Relaxed structures from a DFT study of P on In's site next to Si on In's site in InP (F-43m)

They can include metastable forms, forms that only their symmetry keeps from distorting, and reference structures, such as a clean host or a free molecule. Many lattices were held, and may come from another functional. Learned potentials proposed many of the starting structures, and made any amorphous part.

A supercell with the defect (30 In, 33 P and 1 Si atoms, charge +1), relaxed in HSE06:
64
Lattice="0 0 11.8134 0 11.8135 0 -11.8135 0 0" pbc="T T T"
In -0.029 0.011 0.036
In -2.946 2.929 0.032
In -8.792 8.853 0.01
In -8.952 3.078 0.142
In -11.694 5.808 0.154
P -4.479 1.512 1.493
P -4.353 7.383 1.45
P -1.426 10.275 1.498
P -7.388 10.413 1.455
P -10.522 1.605 1.64
P -1.352 4.237 1.644
P -7.459 4.704 1.602
P -10.046 7.258 1.642
In -5.808 8.96 2.863
In -2.956 11.799 2.915
In -8.89 0.05 2.961
Si -0.095 2.857 3.041
In -5.959 3.022 2.983
In -2.912 5.878 2.96
P -8.686 6.019 3.011
In -11.732 8.796 2.994
P -10.593 4.223 4.185
P -7.35 7.422 4.19
P -1.445 1.516 4.317
P -7.413 1.508 4.43
P -4.424 4.444 4.427
P -1.464 7.365 4.428
P -10.327 10.352 4.426
P -4.406 10.372 4.443
In -9.021 2.952 5.809
In -0.041 5.764 5.816
In -5.953 5.913 5.848
In -8.862 8.824 5.839
In -5.932 0.024 5.898
In -0.002 0.011 5.898
In -2.951 2.963 5.893
In -2.95 8.847 5.898
P -7.46 4.42 7.289
P -10.351 7.312 7.281
P -10.35 1.455 7.408
P -4.442 1.487 7.378
P -1.493 4.404 7.409
P -4.438 7.361 7.364
P -7.401 10.324 7.357
P -1.468 10.32 7.38
In -5.964 2.982 8.839
In -8.861 5.918 8.815
In -11.775 8.814 8.844
In -5.889 8.88 8.826
In -2.96 11.808 8.842
In -0.013 2.932 8.876
In -2.945 5.893 8.896
In -8.864 11.809 8.899
P -1.492 1.462 10.349
P -10.33 4.44 10.324
P -7.375 7.395 10.289
P -4.422 10.34 10.338
P -7.455 1.566 10.412
P -4.444 4.418 10.37
P -1.374 7.307 10.411
P -10.337 10.315 10.389
In -5.913 0.053 11.773
In -5.891 5.978 11.795
In -2.893 8.854 11.772

A supercell with the defect (30 In, 33 P and 1 Si atoms, charge +1), relaxed in PBEsol:
64
Lattice="0 0 11.8134 0 11.8135 0 -11.8135 0 0" pbc="T T T"
In -0.032 0.01 0.031
In -2.948 2.926 0.03
In -8.794 8.838 0.029
In -8.953 3.067 0.122
In -11.698 5.808 0.147
P -4.475 1.503 1.491
P -4.362 7.382 1.457
P -1.428 10.273 1.496
P -7.385 10.405 1.464
P -10.512 1.599 1.627
P -1.354 4.239 1.637
P -7.477 4.668 1.597
P -10.064 7.232 1.658
In -5.809 8.957 2.888
In -2.947 11.801 2.922
In -8.89 0.048 2.958
Si -0.082 2.864 3.026
In -5.959 3.011 2.974
In -2.916 5.873 2.958
P -8.723 5.961 3.042
In -11.736 8.795 2.993
P -10.555 4.269 4.153
P -7.367 7.428 4.205
P -1.439 1.531 4.317
P -7.411 1.505 4.43
P -4.436 4.447 4.423
P -1.472 7.369 4.426
P -10.331 10.354 4.426
P -4.4 10.38 4.449
In -8.999 2.968 5.808
In -0.035 5.784 5.813
In -5.953 5.935 5.847
In -8.859 8.832 5.842
In -5.932 0.024 5.904
In -0.002 0.021 5.894
In -2.96 2.969 5.885
In -2.948 8.854 5.904
P -7.448 4.43 7.294
P -10.35 7.32 7.282
P -10.34 1.465 7.398
P -4.44 1.49 7.378
P -1.488 4.407 7.393
P -4.431 7.364 7.371
P -7.399 10.325 7.362
P -1.462 10.327 7.382
In -5.956 2.984 8.842
In -8.863 5.92 8.814
In -11.772 8.819 8.847
In -5.891 8.878 8.83
In -2.962 11.809 8.841
In -0.015 2.932 8.865
In -2.94 5.891 8.897
In -8.86 11.808 8.9
P -1.491 1.463 10.343
P -10.336 4.44 10.313
P -7.378 7.392 10.294
P -4.422 10.338 10.339
P -7.449 1.562 10.404
P -4.445 4.422 10.375
P -1.375 7.309 10.409
P -10.33 10.31 10.397
In -5.916 0.046 11.773
In -5.906 5.972 11.808
In -2.9 8.849 11.774

A supercell with the defect (30 In, 33 P and 1 Si atoms, charge +1), relaxed in RPBE:
64
Lattice="0 0 11.8134 0 11.8135 0 -11.8135 0 0" pbc="T T T"
In -0.029 0.007 0.031
In -2.949 2.928 0.028
In -8.797 8.838 0.026
In -8.955 3.073 0.144
In -11.694 5.801 0.166
P -4.479 1.505 1.491
P -4.355 7.383 1.454
P -1.425 10.269 1.497
P -7.389 10.411 1.457
P -10.526 1.601 1.636
P -1.354 4.227 1.646
P -7.479 4.684 1.618
P -10.052 7.23 1.668
In -5.801 8.97 2.874
In -2.95 11.8 2.913
In -8.894 0.049 2.956
Si -0.091 2.856 3.03
In -5.959 3.015 2.975
In -2.915 5.871 2.956
In -11.732 8.79 2.991
P -8.713 5.979 3.057
P -10.562 4.26 4.128
P -7.354 7.435 4.197
P -1.44 1.528 4.314
P -7.413 1.506 4.428
P -4.432 4.446 4.427
P -1.468 7.365 4.425
P -10.331 10.353 4.427
P -4.399 10.384 4.453
In -9.014 2.972 5.792
In -0.026 5.771 5.801
In -5.956 5.936 5.845
In -8.855 8.83 5.841
In -5.936 0.029 5.905
In -0.006 0.019 5.894
In -2.955 2.967 5.89
In -2.949 8.848 5.901
P -7.456 4.426 7.283
P -10.348 7.312 7.274
P -10.342 1.467 7.395
P -4.441 1.492 7.381
P -1.484 4.409 7.397
P -4.431 7.36 7.372
P -7.403 10.327 7.364
P -1.462 10.32 7.381
In -5.965 2.99 8.837
In -8.863 5.916 8.814
In -11.77 8.81 8.842
In -5.889 8.88 8.828
In -2.961 11.807 8.839
In -8.862 0.002 8.901
In -0.013 2.933 8.87
In -2.939 5.893 8.902
P -1.491 1.461 10.344
P -10.332 4.439 10.321
P -7.378 7.391 10.291
P -4.421 10.338 10.34
P -7.458 1.574 10.411
P -4.45 4.421 10.376
P -1.364 7.3 10.415
P -10.333 10.309 10.394
In -5.918 0.052 11.765
In -5.908 5.974 11.812
In -2.893 8.849 11.766

A supercell with the defect (30 In, 33 P and 1 Si atoms, charge +1), relaxed in r2SCAN:
64
Lattice="0 0 11.8134 0 11.8135 0 -11.8135 0 0" pbc="T T T"
In -0.025 0.009 0.032
In -2.947 2.929 0.029
In -8.794 8.849 0.012
In -8.95 3.074 0.138
In -11.697 5.811 0.153
P -4.478 1.509 1.491
P -4.353 7.382 1.452
P -1.424 10.275 1.497
P -7.386 10.407 1.456
P -10.514 1.601 1.636
P -1.353 4.238 1.642
P -7.465 4.694 1.602
P -10.052 7.252 1.647
In -5.806 8.959 2.871
In -2.952 11.802 2.917
In -8.889 0.045 2.959
Si -0.087 2.862 3.033
In -5.959 3.02 2.976
In -2.914 5.875 2.96
P -8.695 6.009 3.021
In -11.734 8.795 2.993
P -10.589 4.227 4.187
P -7.354 7.428 4.197
P -1.44 1.523 4.313
P -7.409 1.504 4.426
P -4.427 4.442 4.427
P -1.465 7.366 4.428
P -10.329 10.351 4.429
P -4.401 10.375 4.443
In -9.01 2.953 5.805
In -0.042 5.769 5.819
In -5.953 5.921 5.845
In -8.864 8.825 5.844
In -5.931 0.02 5.898
In -0.004 0.015 5.896
In -2.954 2.96 5.891
In -2.948 8.851 5.9
P -7.456 4.423 7.287
P -10.352 7.311 7.284
P -10.348 1.459 7.403
P -4.443 1.484 7.379
P -1.496 4.403 7.407
P -4.436 7.363 7.365
P -7.401 10.324 7.359
P -1.467 10.325 7.382
In -5.96 2.986 8.838
In -8.863 5.914 8.816
In -11.777 8.816 8.843
In -5.891 8.88 8.827
In -2.962 11.811 8.845
In -8.864 0 8.896
In -0.013 2.934 8.874
In -2.947 5.895 8.897
P -1.489 1.461 10.349
P -10.333 4.44 10.324
P -7.376 7.393 10.289
P -4.423 10.339 10.339
P -7.454 1.567 10.408
P -4.446 4.422 10.373
P -1.376 7.308 10.411
P -10.333 10.314 10.388
In -5.916 0.052 11.771
In -5.898 5.978 11.801
In -2.895 8.855 11.772
